Relaxed structures from a DFT study of HBr adsorbed on bare hexagonal La2O3(0001)

They can include metastable forms and reference structures, such as a clean host or a free molecule. Learned potentials proposed many of the starting structures, and made any amorphous part.

A slab (BrHLa36O54), relaxed in r2SCAN+rVV10 with the first 45 atoms held:
92
Lattice="11.7859 0 0 -5.893 10.2069 0 0 0 27" pbc="T T F"
O 1.963 1.134 5
O 5.891 1.134 5
O 9.82 1.134 5
O -0.001 4.536 5
O 3.927 4.536 5
O 7.856 4.536 5
O -1.966 7.938 5
O 1.963 7.938 5
O 5.891 7.938 5
La -0.001 2.267 5.603
La 3.928 2.267 5.603
La 7.856 2.267 5.603
La -1.965 5.67 5.603
La 1.963 5.67 5.603
La 5.892 5.67 5.603
La -3.93 9.072 5.603
La -0.001 9.072 5.603
La 3.928 9.072 5.603
O 3.926 0 7.106
O 7.855 0 7.106
O 11.784 0 7.106
O 1.962 3.402 7.106
O 5.891 3.402 7.106
O 9.819 3.402 7.106
O -0.002 6.805 7.106
O 3.926 6.805 7.106
O 7.855 6.805 7.106
La 1.96 1.131 8.585
La 5.888 1.131 8.585
La 9.817 1.131 8.585
La -0.005 4.533 8.585
La 3.924 4.533 8.585
La 7.853 4.533 8.585
La -1.969 7.936 8.585
La 1.96 7.936 8.585
La 5.888 7.936 8.585
O -0.004 2.265 9.241
O 3.924 2.265 9.241
O 7.853 2.265 9.241
O -1.968 5.668 9.241
O 1.96 5.668 9.241
O 5.889 5.668 9.241
O -3.933 9.07 9.241
O -0.004 9.07 9.241
O 3.924 9.07 9.241
O 1.969 1.101 11.031
O 0.015 4.562 10.986
O 3.88 4.559 10.975
O 1.967 7.901 10.977
O 5.905 7.963 11.047
O 5.9 1.131 11.097
O 9.788 1.143 11.074
O 7.872 4.502 11.105
O -1.975 7.94 11.06
La 0.005 2.289 11.687
La 3.915 2.314 11.668
La -1.941 5.656 11.698
La 1.954 5.672 11.679
La 5.864 5.656 11.71
La 0.042 9.039 11.678
La -3.933 9.061 11.667
La 3.898 9.058 11.684
La 7.845 2.252 11.755
O 5.558 3.562 13.112
O 1.996 9.912 13.112
O 3.935 0.052 13.242
O 1.897 3.317 13.229
O -1.611 3.467 13.24
O 0.015 6.789 13.157
O 3.977 6.825 13.183
O 7.819 6.776 13.211
O -0.038 0.174 13.285
O 7.782 2.26 14.319
La 2.038 1.103 14.638
La 5.788 1.088 14.6
La -1.965 7.969 14.649
La 9.808 1.103 14.656
La 3.955 4.524 14.724
La -0.011 4.611 14.708
La 5.887 7.918 14.701
La 1.978 7.957 14.696
La 7.894 4.597 14.759
O 1.974 5.682 15.249
O -1.947 5.769 15.233
O -3.933 9.073 15.245
O -0.006 9.086 15.285
O 3.941 9.101 15.31
O 3.938 2.242 15.35
O 5.922 5.676 15.358
O 0.134 2.237 15.686
H -0.207 2.326 16.587
Br 9.129 2.891 17.157

A slab (BrHLa36O54), relaxed in r2SCAN+rVV10 with the first 45 atoms held:
92
Lattice="11.7859 0 0 -5.893 10.2069 0 0 0 27" pbc="T T F"
O 1.963 1.134 5
O 5.891 1.134 5
O 9.82 1.134 5
O -0.001 4.536 5
O 3.927 4.536 5
O 7.856 4.536 5
O -1.966 7.938 5
O 1.963 7.938 5
O 5.891 7.938 5
La -0.001 2.267 5.603
La 3.928 2.267 5.603
La 7.856 2.267 5.603
La -1.965 5.67 5.603
La 1.963 5.67 5.603
La 5.892 5.67 5.603
La -3.93 9.072 5.603
La -0.001 9.072 5.603
La 3.928 9.072 5.603
O 3.926 0 7.106
O 7.855 0 7.106
O 11.784 0 7.106
O 1.962 3.402 7.106
O 5.891 3.402 7.106
O 9.819 3.402 7.106
O -0.002 6.805 7.106
O 3.926 6.805 7.106
O 7.855 6.805 7.106
La 1.96 1.131 8.585
La 5.888 1.131 8.585
La 9.817 1.131 8.585
La -0.005 4.533 8.585
La 3.924 4.533 8.585
La 7.853 4.533 8.585
La -1.969 7.936 8.585
La 1.96 7.936 8.585
La 5.888 7.936 8.585
O -0.004 2.265 9.241
O 3.924 2.265 9.241
O 7.853 2.265 9.241
O -1.968 5.668 9.241
O 1.96 5.668 9.241
O 5.889 5.668 9.241
O -3.933 9.07 9.241
O -0.004 9.07 9.241
O 3.924 9.07 9.241
O 1.958 1.131 11.032
O 5.891 1.13 11.032
O 9.818 1.134 11.028
O -0.005 4.53 11.026
O 3.925 4.537 11.017
O 7.854 4.532 11.027
O -1.967 7.936 11.03
O 1.959 7.936 11.026
O 5.888 7.934 11.021
La -0.006 2.266 11.689
La 3.924 2.274 11.678
La 7.855 2.267 11.685
La -1.969 5.665 11.683
La 1.961 5.665 11.681
La 5.888 5.667 11.682
La -3.938 9.067 11.68
La -0.001 9.068 11.679
La 3.926 9.071 11.684
O 1.978 3.416 13.151
O 5.873 3.412 13.153
O 9.816 3.403 13.161
O 0.001 6.792 13.163
O 3.925 6.801 13.167
O 7.848 6.801 13.16
O -1.973 10.206 13.169
O 1.972 10.194 13.164
O 5.886 10.183 13.157
La 1.978 1.12 14.649
La 5.879 1.126 14.651
La 9.803 1.126 14.679
La -0.003 4.547 14.666
La 3.925 4.534 14.666
La 7.852 4.536 14.663
La -1.969 7.936 14.659
La 1.962 7.936 14.664
La 5.888 7.937 14.668
O 0.024 2.26 15.23
O 7.832 2.263 15.234
O 3.926 2.264 15.271
O -1.97 5.675 15.256
O 1.958 5.669 15.275
O 5.891 5.667 15.274
O -3.931 9.066 15.271
O -0.004 9.067 15.262
O 3.922 9.072 15.276
Br -1.237 2.588 17.776
H 9.668 2.762 18.891

A slab (BrHLa36O54), relaxed in r2SCAN+rVV10 with the first 45 atoms held:
92
Lattice="11.7859 0 0 -5.893 10.2069 0 0 0 27" pbc="T T F"
O 1.963 1.134 5
O 5.891 1.134 5
O 9.82 1.134 5
O -0.001 4.536 5
O 3.927 4.536 5
O 7.856 4.536 5
O -1.966 7.938 5
O 1.963 7.938 5
O 5.891 7.938 5
La -0.001 2.267 5.603
La 3.928 2.267 5.603
La 7.856 2.267 5.603
La -1.965 5.67 5.603
La 1.963 5.67 5.603
La 5.892 5.67 5.603
La -3.93 9.072 5.603
La -0.001 9.072 5.603
La 3.928 9.072 5.603
O 3.926 0 7.106
O 7.855 0 7.106
O 11.784 0 7.106
O 1.962 3.402 7.106
O 5.891 3.402 7.106
O 9.819 3.402 7.106
O -0.002 6.805 7.106
O 3.926 6.805 7.106
O 7.855 6.805 7.106
La 1.96 1.131 8.585
La 5.888 1.131 8.585
La 9.817 1.131 8.585
La -0.005 4.533 8.585
La 3.924 4.533 8.585
La 7.853 4.533 8.585
La -1.969 7.936 8.585
La 1.96 7.936 8.585
La 5.888 7.936 8.585
O -0.004 2.265 9.241
O 3.924 2.265 9.241
O 7.853 2.265 9.241
O -1.968 5.668 9.241
O 1.96 5.668 9.241
O 5.889 5.668 9.241
O -3.933 9.07 9.241
O -0.004 9.07 9.241
O 3.924 9.07 9.241
O 1.959 1.131 11.028
O 5.889 1.131 11.028
O 9.817 1.132 11.028
O -0.004 4.532 11.028
O 3.926 4.534 11.017
O 7.853 4.533 11.026
O -1.968 7.937 11.027
O 1.96 7.936 11.029
O 5.888 7.936 11.027
La -0.005 2.264 11.687
La 3.924 2.27 11.68
La 7.854 2.266 11.685
La -1.97 5.666 11.681
La 1.964 5.665 11.679
La 5.886 5.667 11.682
La -3.935 9.069 11.681
La -0.004 9.07 11.68
La 3.925 9.071 11.686
O 3.922 0 13.167
O 1.976 3.406 13.153
O 5.878 3.405 13.157
O 9.816 3.407 13.161
O -0.006 6.798 13.167
O 3.925 6.791 13.156
O 7.855 6.802 13.164
O 1.958 10.202 13.161
O 5.892 10.2 13.161
La 1.972 1.127 14.656
La 5.884 1.129 14.656
La 9.809 1.126 14.682
La -0.004 4.547 14.656
La 3.926 4.533 14.665
La 7.855 4.536 14.664
La -1.97 7.935 14.664
La 1.955 7.933 14.656
La 5.891 7.936 14.664
O 7.843 2.265 15.249
O 3.919 9.06 15.249
O 0.016 2.278 15.254
O 3.926 2.264 15.272
O -1.968 5.669 15.272
O 1.96 5.669 15.269
O 5.891 5.669 15.269
O -3.931 9.069 15.269
O -0.005 9.069 15.269
Br 10.733 1.609 17.886
H 9.94 1.113 18.968

A slab (BrHLa36O54), relaxed in r2SCAN+rVV10 with the first 45 atoms held:
92
Lattice="11.7859 0 0 -5.893 10.2069 0 0 0 27" pbc="T T F"
O 1.963 1.134 5
O 5.891 1.134 5
O 9.82 1.134 5
O -0.001 4.536 5
O 3.927 4.536 5
O 7.856 4.536 5
O -1.966 7.938 5
O 1.963 7.938 5
O 5.891 7.938 5
La -0.001 2.267 5.603
La 3.928 2.267 5.603
La 7.856 2.267 5.603
La -1.965 5.67 5.603
La 1.963 5.67 5.603
La 5.892 5.67 5.603
La -3.93 9.072 5.603
La -0.001 9.072 5.603
La 3.928 9.072 5.603
O 3.926 0 7.106
O 7.855 0 7.106
O 11.784 0 7.106
O 1.962 3.402 7.106
O 5.891 3.402 7.106
O 9.819 3.402 7.106
O -0.002 6.805 7.106
O 3.926 6.805 7.106
O 7.855 6.805 7.106
La 1.96 1.131 8.585
La 5.888 1.131 8.585
La 9.817 1.131 8.585
La -0.005 4.533 8.585
La 3.924 4.533 8.585
La 7.853 4.533 8.585
La -1.969 7.936 8.585
La 1.96 7.936 8.585
La 5.888 7.936 8.585
O -0.004 2.265 9.241
O 3.924 2.265 9.241
O 7.853 2.265 9.241
O -1.968 5.668 9.241
O 1.96 5.668 9.241
O 5.889 5.668 9.241
O -3.933 9.07 9.241
O -0.004 9.07 9.241
O 3.924 9.07 9.241
O 1.958 1.134 11.027
O 5.887 1.129 11.031
O 9.819 1.132 11.032
O -0.002 4.531 11.027
O 3.923 4.533 11.027
O 7.852 4.536 11.02
O -1.968 7.937 11.026
O 1.957 7.935 11.033
O 5.891 7.934 11.018
La -0.003 2.266 11.689
La 3.922 2.267 11.683
La 7.853 2.272 11.679
La -1.969 5.665 11.683
La 1.96 5.665 11.685
La 5.889 5.668 11.682
La -3.936 9.071 11.682
La -0.008 9.068 11.68
La 3.931 9.066 11.679
O 7.857 0 13.168
O 1.964 3.4 13.162
O 5.896 3.406 13.158
O 9.8 3.415 13.155
O -0.016 6.793 13.164
O 3.939 6.807 13.155
O 7.854 6.802 13.168
O -1.982 10.202 13.164
O 5.894 10.18 13.153
La 9.798 1.12 14.647
La 1.973 1.124 14.669
La 5.893 1.131 14.657
La -0.002 4.548 14.677
La 3.928 4.534 14.662
La 7.855 4.534 14.667
La -1.971 7.934 14.664
La 1.962 7.943 14.652
La 5.889 7.936 14.667
O -0.026 2.248 15.226
O 1.968 5.684 15.24
O 3.937 2.264 15.251
O 7.85 2.265 15.271
O -1.966 5.669 15.277
O 5.888 5.666 15.273
O -3.931 9.072 15.277
O -0.005 9.07 15.26
O 3.923 9.068 15.271
Br 0.956 3.006 17.782
H 1.602 3.536 18.946

A slab (BrHLa36O54), relaxed in r2SCAN+rVV10 with the first 45 atoms held:
92
Lattice="11.7859 0 0 -5.893 10.2069 0 0 0 27" pbc="T T F"
O 1.963 1.134 5
O 5.891 1.134 5
O 9.82 1.134 5
O -0.001 4.536 5
O 3.927 4.536 5
O 7.856 4.536 5
O -1.966 7.938 5
O 1.963 7.938 5
O 5.891 7.938 5
La -0.001 2.267 5.603
La 3.928 2.267 5.603
La 7.856 2.267 5.603
La -1.965 5.67 5.603
La 1.963 5.67 5.603
La 5.892 5.67 5.603
La -3.93 9.072 5.603
La -0.001 9.072 5.603
La 3.928 9.072 5.603
O 3.926 0 7.106
O 7.855 0 7.106
O 11.784 0 7.106
O 1.962 3.402 7.106
O 5.891 3.402 7.106
O 9.819 3.402 7.106
O -0.002 6.805 7.106
O 3.926 6.805 7.106
O 7.855 6.805 7.106
La 1.96 1.131 8.585
La 5.888 1.131 8.585
La 9.817 1.131 8.585
La -0.005 4.533 8.585
La 3.924 4.533 8.585
La 7.853 4.533 8.585
La -1.969 7.936 8.585
La 1.96 7.936 8.585
La 5.888 7.936 8.585
O -0.004 2.265 9.241
O 3.924 2.265 9.241
O 7.853 2.265 9.241
O -1.968 5.668 9.241
O 1.96 5.668 9.241
O 5.889 5.668 9.241
O -3.933 9.07 9.241
O -0.004 9.07 9.241
O 3.924 9.07 9.241
O 3.958 4.535 10.985
O 7.827 4.557 10.976
O -1.936 7.936 11.045
O 5.888 7.885 10.974
O 1.939 7.96 11.032
O 5.888 1.124 11.059
O 9.824 1.141 11.095
O 1.943 1.165 11.107
O -0.009 4.502 11.072
La 3.929 2.295 11.699
La 7.85 2.321 11.678
La -1.992 5.651 11.683
La 1.984 5.664 11.686
La 5.889 5.66 11.679
La 3.962 9.038 11.666
La -3.954 9.055 11.709
La -0.013 9.075 11.666
La -0.02 2.265 11.756
O 9.584 3.575 13.109
O 5.866 9.84 13.111
O 5.89 3.424 13.154
O 2.194 3.679 13.24
O -3.887 6.836 13.184
O 3.824 6.787 13.228
O -2.006 10.183 13.208
O 2.012 10.189 13.241
O 0.132 6.682 13.285
O -0.045 2.208 14.326
La 5.922 1.116 14.648
La 9.729 1.066 14.6
La 1.976 8.018 14.636
La -0.031 4.54 14.657
La 3.987 4.489 14.71
La 7.88 4.539 14.695
La -1.984 7.943 14.701
La 5.896 7.966 14.723
La 2.036 1.133 14.756
O 4.024 2.232 15.224
O 5.907 5.671 15.249
O -0.001 9.068 15.244
O 7.867 2.256 15.286
O -1.933 5.666 15.308
O 3.912 9.093 15.348
O -3.909 9.095 15.358
O 2.005 5.809 15.685
H 1.912 5.465 16.585
Br 1.205 3.067 17.158

A slab (BrHLa36O54), relaxed in r2SCAN+rVV10 with the first 45 atoms held:
92
Lattice="11.7859 0 0 -5.893 10.2069 0 0 0 27" pbc="T T F"
O 1.963 1.134 5
O 5.891 1.134 5
O 9.82 1.134 5
O -0.001 4.536 5
O 3.927 4.536 5
O 7.856 4.536 5
O -1.966 7.938 5
O 1.963 7.938 5
O 5.891 7.938 5
La -0.001 2.267 5.603
La 3.928 2.267 5.603
La 7.856 2.267 5.603
La -1.965 5.67 5.603
La 1.963 5.67 5.603
La 5.892 5.67 5.603
La -3.93 9.072 5.603
La -0.001 9.072 5.603
La 3.928 9.072 5.603
O 3.926 0 7.106
O 7.855 0 7.106
O 11.784 0 7.106
O 1.962 3.402 7.106
O 5.891 3.402 7.106
O 9.819 3.402 7.106
O -0.002 6.805 7.106
O 3.926 6.805 7.106
O 7.855 6.805 7.106
La 1.96 1.131 8.585
La 5.888 1.131 8.585
La 9.817 1.131 8.585
La -0.005 4.533 8.585
La 3.924 4.533 8.585
La 7.853 4.533 8.585
La -1.969 7.936 8.585
La 1.96 7.936 8.585
La 5.888 7.936 8.585
O -0.004 2.265 9.241
O 3.924 2.265 9.241
O 7.853 2.265 9.241
O -1.968 5.668 9.241
O 1.96 5.668 9.241
O 5.889 5.668 9.241
O -3.933 9.07 9.241
O -0.004 9.07 9.241
O 3.924 9.07 9.241
O 1.958 1.132 11.029
O 5.888 1.13 11.028
O 9.818 1.133 11.031
O -0.003 4.532 11.029
O 3.923 4.534 11.028
O 7.853 4.534 11.025
O -1.968 7.936 11.027
O 1.958 7.935 11.032
O 5.891 7.933 11.017
La -0.004 2.267 11.689
La 3.922 2.267 11.682
La 7.853 2.268 11.681
La -1.968 5.666 11.685
La 1.96 5.666 11.687
La 5.889 5.669 11.683
La -3.937 9.068 11.681
La -0.006 9.069 11.681
La 3.931 9.067 11.679
O 3.919 0 13.169
O 1.966 3.396 13.162
O 5.888 3.399 13.165
O 9.808 3.406 13.162
O -0.013 6.802 13.164
O 3.94 6.809 13.155
O 7.849 6.804 13.165
O 1.963 10.205 13.168
O 5.889 10.181 13.154
La 1.971 1.123 14.662
La 5.888 1.133 14.666
La 9.803 1.121 14.654
La -0.005 4.544 14.684
La 3.928 4.531 14.665
La 7.855 4.532 14.667
La -1.969 7.938 14.663
La 1.96 7.944 14.653
La 5.888 7.935 14.668
O -0.011 2.238 15.243
O 1.968 5.682 15.239
O 3.927 2.264 15.273
O 7.851 2.264 15.271
O -1.97 5.672 15.267
O 5.889 5.665 15.272
O -3.931 9.07 15.276
O -0.005 9.071 15.269
O 3.922 9.069 15.274
Br 0.312 3.422 17.861
H 0.51 4.315 18.96

A slab (BrHLa36O54), relaxed in r2SCAN+rVV10 with the first 45 atoms held:
92
Lattice="11.7859 0 0 -5.893 10.2069 0 0 0 27" pbc="T T F"
O 1.963 1.134 5
O 5.891 1.134 5
O 9.82 1.134 5
O -0.001 4.536 5
O 3.927 4.536 5
O 7.856 4.536 5
O -1.966 7.938 5
O 1.963 7.938 5
O 5.891 7.938 5
La -0.001 2.267 5.603
La 3.928 2.267 5.603
La 7.856 2.267 5.603
La -1.965 5.67 5.603
La 1.963 5.67 5.603
La 5.892 5.67 5.603
La -3.93 9.072 5.603
La -0.001 9.072 5.603
La 3.928 9.072 5.603
O 3.926 0 7.106
O 7.855 0 7.106
O 11.784 0 7.106
O 1.962 3.402 7.106
O 5.891 3.402 7.106
O 9.819 3.402 7.106
O -0.002 6.805 7.106
O 3.926 6.805 7.106
O 7.855 6.805 7.106
La 1.96 1.131 8.585
La 5.888 1.131 8.585
La 9.817 1.131 8.585
La -0.005 4.533 8.585
La 3.924 4.533 8.585
La 7.853 4.533 8.585
La -1.969 7.936 8.585
La 1.96 7.936 8.585
La 5.888 7.936 8.585
O -0.004 2.265 9.241
O 3.924 2.265 9.241
O 7.853 2.265 9.241
O -1.968 5.668 9.241
O 1.96 5.668 9.241
O 5.889 5.668 9.241
O -3.933 9.07 9.241
O -0.004 9.07 9.241
O 3.924 9.07 9.241
O 1.959 1.135 11.027
O 5.887 1.129 11.03
O 9.82 1.133 11.033
O -0.002 4.53 11.027
O 3.925 4.533 11.026
O 7.852 4.537 11.018
O -1.966 7.937 11.026
O 1.958 7.936 11.031
O 5.891 7.933 11.018
La -0.002 2.267 11.689
La 3.923 2.267 11.684
La 7.853 2.273 11.678
La -1.969 5.665 11.682
La 1.961 5.665 11.683
La 5.889 5.668 11.682
La -3.935 9.071 11.682
La -0.007 9.069 11.681
La 3.932 9.066 11.679
O 7.856 0 13.168
O 1.967 3.404 13.162
O 5.9 3.406 13.156
O 9.797 3.418 13.153
O -0.011 6.791 13.165
O 3.936 6.807 13.155
O 7.856 6.803 13.166
O -1.98 10.203 13.165
O 5.895 10.177 13.152
La 9.798 1.12 14.646
La 1.977 1.125 14.672
La 5.895 1.13 14.656
La 3.928 4.535 14.662
La 7.856 4.534 14.667
La -0.001 4.551 14.673
La -1.97 7.935 14.665
La 1.962 7.942 14.655
La 5.891 7.938 14.667
O -0.027 2.251 15.218
O 3.94 2.265 15.247
O 1.968 5.682 15.247
O 7.852 2.265 15.272
O -1.964 5.669 15.278
O 5.889 5.668 15.27
O -3.929 9.072 15.277
O -0.005 9.069 15.26
O 3.924 9.069 15.27
Br 1.039 2.891 17.755
H 1.748 3.322 18.924

A slab (BrHLa36O54), relaxed in r2SCAN+rVV10 with the first 45 atoms held:
92
Lattice="11.7859 0 0 -5.893 10.2069 0 0 0 27" pbc="T T F"
O 1.963 1.134 5
O 5.891 1.134 5
O 9.82 1.134 5
O -0.001 4.536 5
O 3.927 4.536 5
O 7.856 4.536 5
O -1.966 7.938 5
O 1.963 7.938 5
O 5.891 7.938 5
La -0.001 2.267 5.603
La 3.928 2.267 5.603
La 7.856 2.267 5.603
La -1.965 5.67 5.603
La 1.963 5.67 5.603
La 5.892 5.67 5.603
La -3.93 9.072 5.603
La -0.001 9.072 5.603
La 3.928 9.072 5.603
O 3.926 0 7.106
O 7.855 0 7.106
O 11.784 0 7.106
O 1.962 3.402 7.106
O 5.891 3.402 7.106
O 9.819 3.402 7.106
O -0.002 6.805 7.106
O 3.926 6.805 7.106
O 7.855 6.805 7.106
La 1.96 1.131 8.585
La 5.888 1.131 8.585
La 9.817 1.131 8.585
La -0.005 4.533 8.585
La 3.924 4.533 8.585
La 7.853 4.533 8.585
La -1.969 7.936 8.585
La 1.96 7.936 8.585
La 5.888 7.936 8.585
O -0.004 2.265 9.241
O 3.924 2.265 9.241
O 7.853 2.265 9.241
O -1.968 5.668 9.241
O 1.96 5.668 9.241
O 5.889 5.668 9.241
O -3.933 9.07 9.241
O -0.004 9.07 9.241
O 3.924 9.07 9.241
O 9.833 1.103 11.046
O -0.038 4.545 10.977
O 7.898 4.559 10.975
O -1.953 7.905 10.986
O 5.858 7.943 11.031
O 5.851 1.13 11.106
O 1.985 1.151 11.073
O 3.919 4.523 11.097
O 1.966 7.94 11.06
La -0.001 2.294 11.684
La 7.856 2.292 11.71
La 1.91 5.643 11.678
La -1.961 5.671 11.68
La 5.936 5.651 11.667
La -3.918 9.05 11.687
La -0.028 9.051 11.699
La 3.916 9.074 11.667
La 3.917 2.279 11.756
O 1.69 3.514 13.11
O 6.193 3.603 13.112
O 7.849 0.04 13.21
O 9.811 3.341 13.184
O -0.025 6.791 13.155
O 3.966 6.765 13.242
O -3.972 6.896 13.227
O -2.091 9.861 13.24
O -5.726 10.146 13.285
O 3.954 2.33 14.324
La 3.938 4.643 14.599
La 1.989 7.916 14.649
La 5.826 7.882 14.638
La 9.804 1.142 14.702
La 1.942 1.152 14.658
La 0.006 4.507 14.695
La 7.83 4.511 14.724
La -1.897 7.904 14.71
La 5.925 1.064 14.757
O -1.962 5.649 15.248
O 0.074 9 15.231
O 3.928 9.069 15.244
O 0.015 2.236 15.309
O 1.976 5.661 15.284
O 5.862 5.668 15.35
O 7.843 2.232 15.358
O -4.029 8.961 15.686
H -3.779 9.215 16.586
Br 3.832 0.831 17.157
